Relaxed structures: P212121 KAs(001) on Fd-3m Ge(100)

2 cells of KAs(001) on 5 of Ge(100), with [1-10] along [01-3]; the film is strained by −1.2% and −4.6% in the plane and +2.2% along its normal. The learned potential PET-MAD placed the film on the substrate, for up to three pairs of terminations. DFT then relaxed up to 6 Å on each side of the interface, with the rest of the substrate held and the rest of the film rigid, and the same atoms of each slab alone.

The interface (32 As, 80 Ge, 10 H and 32 K atoms), relaxed in r2SCAN+rVV10:
154
Lattice="4.0008 8.0016 0 -8.0016 4.0008 0 0 0 60.48" pbc="T T F"
H -2.807 2.016 7.273
H -1.188 2.007 7.278
H -6.807 6.016 7.273
H -5.189 6.008 7.278
H -2.807 6.016 7.273
H -1.188 6.008 7.278
H 1.194 6.016 7.273
H 2.812 6.008 7.278
H -2.807 10.017 7.273
H -1.188 10.009 7.278
Ge -3.996 2.009 8.217
Ge 0.005 2.009 8.217
Ge -3.996 6.01 8.217
Ge 0.005 6.01 8.217
Ge -3.996 10.011 8.217
Ge 0.003 0.008 9.595
Ge -3.997 4.009 9.595
Ge 0.003 4.009 9.595
Ge -3.997 8.01 9.595
Ge 0.003 8.01 9.595
Ge -5.998 4.005 11.004
Ge -1.997 4.005 11.004
Ge 2.004 4.005 11.004
Ge -1.997 8.006 11.004
Ge 2.004 8.006 11.004
Ge -1.999 2.005 12.425
Ge -6 6.005 12.425
Ge -1.999 6.005 12.425
Ge 2.001 6.005 12.425
Ge -2 10.006 12.425
Ge -4.001 2 13.842
Ge 0 2 13.842
Ge -4.001 6.001 13.842
Ge 0 6.001 13.842
Ge -4.001 10.002 13.842
Ge 0 0 15.256
Ge -4.001 4.001 15.256
Ge 0 4.001 15.256
Ge -4.001 8.002 15.256
Ge 0 8.002 15.256
Ge -6.001 4.001 16.671
Ge -2 4.001 16.671
Ge 2 4.001 16.671
Ge -2 8.002 16.671
Ge 2 8.002 16.671
Ge -2 2 18.085
Ge -6.001 6.001 18.085
Ge -2 6.001 18.085
Ge 2 6.001 18.085
Ge -2 10.002 18.085
Ge -4.001 2 19.5
Ge 0 2 19.5
Ge -4.001 6.001 19.5
Ge 0 6.001 19.5
Ge -4.001 10.002 19.5
Ge 0 0 20.914
Ge -4.001 4.001 20.914
Ge 0 4.001 20.914
Ge -4.001 8.002 20.914
Ge 0 8.002 20.914
Ge -6.001 4.001 22.329
Ge -2 4.001 22.329
Ge 2 4.001 22.329
Ge -2 8.002 22.329
Ge 2 8.002 22.329
Ge -2 2 23.743
Ge -6.001 6.001 23.743
Ge -2 6.001 23.743
Ge 2 6.001 23.743
Ge -2 10.002 23.743
Ge -3.988 5.911 25.139
Ge -3.997 10.05 25.103
Ge -0.007 2.106 25.156
Ge -0.02 6.019 25.2
Ge 0.004 9.934 25.186
Ge -3.962 7.985 26.392
Ge 0.001 0.081 26.463
Ge -3.97 3.922 26.63
Ge -0.08 4.064 26.7
Ge -0.04 7.976 26.702
Ge -6.071 3.811 27.943
Ge -5.903 8.126 27.866
Ge 2.104 7.902 27.967
Ge -2.175 8.145 28.027
Ge -2.078 3.888 28.273
Ge -5.409 5.96 28.864
Ge -1.053 1.786 29.319
Ge -2.903 6.102 29.315
Ge 2.731 5.984 29.392
Ge -2.697 10.057 29.613
K -0.037 8.18 30.478
K 0.649 3.932 30.854
K -4.188 3.984 31.561
As -2.973 7.147 31.7
As -1.347 1.66 31.872
As -7.318 4.4 32.492
K 2.274 6.382 32.503
As -1.111 5.996 32.761
As -4.964 7.341 33.216
As 0.824 9.486 33.542
K -2.388 9.574 33.737
K -0.498 3.402 34.339
As -5.937 5.368 34.272
As -0.011 7.365 34.503
K -2.961 6.22 35.536
K 3.111 8.227 35.609
K -4.038 2.527 36.422
K 1.963 4.527 36.422
As -1.084 3.653 37.606
As -3.084 9.655 37.606
K -6.364 4.836 37.941
K -0.363 6.836 37.941
As -3.044 4.805 38.542
As 2.957 6.805 38.542
As 0.696 3.541 39.35
As -1.304 9.542 39.35
K -1.923 1.515 39.957
K -3.924 7.516 39.957
As -4.391 3.634 40.286
As 1.61 5.634 40.286
K -1.456 4.779 41.481
K -3.456 10.78 41.481
K -6.389 6.473 42.319
K -0.387 8.473 42.319
As -1.34 1.344 43.513
As -3.34 7.346 43.513
K -4.063 4.165 43.836
K 1.938 6.165 43.836
As -7.385 4.192 44.448
As -1.384 6.192 44.448
As -5.125 7.468 45.254
As 0.876 9.468 45.254
K -0.492 3.478 45.863
K -2.492 9.479 45.863
As -6.022 5.366 46.183
As -0.021 7.366 46.183
K -2.966 6.213 47.381
K 3.035 8.213 47.381
K -4.055 2.443 48.27
K 1.946 4.444 48.27
As -1.078 3.62 49.461
As -3.079 9.621 49.461
K -6.437 4.838 49.731
K -0.436 6.838 49.731
As -3.102 4.797 50.272
As 2.899 6.797 50.272
As 0.615 3.524 51.275
As -1.386 9.525 51.275
K -2.159 1.455 51.764
K -4.16 7.456 51.764
As -4.399 3.699 52.056
As 1.602 5.7 52.056
K -1.452 5.11 53.124
K -3.452 11.111 53.124

The strained slab of P212121 KAs(001) alone (32 As and 32 K atoms), relaxed in r2SCAN+rVV10:
64
Lattice="4.0008 8.0016 0 -8.0016 4.0008 0 0 0 35.84" pbc="T T F"
K -6.596 6.774 6.729
K -0.595 8.772 6.726
As -1.37 1.405 7.757
As -3.37 7.407 7.76
K -3.832 4.268 8.069
K 2.171 6.267 8.071
As -7.287 4.24 8.533
As -1.286 6.241 8.536
As -5.078 7.506 9.536
As 0.923 9.508 9.533
K -0.434 3.533 10.105
K -2.435 9.536 10.107
As -5.979 5.342 10.349
As 0.023 7.345 10.35
K -2.896 6.196 11.546
K 3.105 8.197 11.545
K -4.034 2.572 12.437
K 1.967 4.572 12.437
As -1.079 3.699 13.621
As -3.08 9.7 13.621
K -6.36 4.881 13.956
K -0.358 6.882 13.956
As -3.04 4.85 14.557
As 2.962 6.851 14.557
As 0.701 3.586 15.366
As -1.3 9.587 15.366
K -1.919 1.56 15.973
K -3.92 7.561 15.973
As -4.386 3.679 16.302
As 1.615 5.68 16.302
K -1.451 4.825 17.497
K -3.452 10.826 17.497
K -6.384 6.518 18.334
K -0.383 8.519 18.334
As -1.335 1.39 19.528
As -3.336 7.391 19.528
K -4.059 4.21 19.852
K 1.942 6.211 19.852
As -7.38 4.238 20.464
As -1.379 6.238 20.464
As -5.12 7.513 21.269
As 0.881 9.514 21.269
K -0.488 3.523 21.878
K -2.488 9.524 21.878
As -6.018 5.411 22.198
As -0.017 7.412 22.198
K -2.962 6.258 23.396
K 3.04 8.259 23.396
K -4.051 2.489 24.286
K 1.95 4.489 24.286
As -1.074 3.666 25.477
As -3.074 9.667 25.477
K -6.433 4.883 25.746
K -0.432 6.883 25.746
As -3.098 4.842 26.288
As 2.904 6.843 26.288
As 0.619 3.57 27.29
As -1.381 9.571 27.29
K -2.155 1.501 27.779
K -4.155 7.502 27.779
As -4.395 3.745 28.072
As 1.607 5.745 28.072
K -1.447 5.155 29.14
K -3.448 11.156 29.14
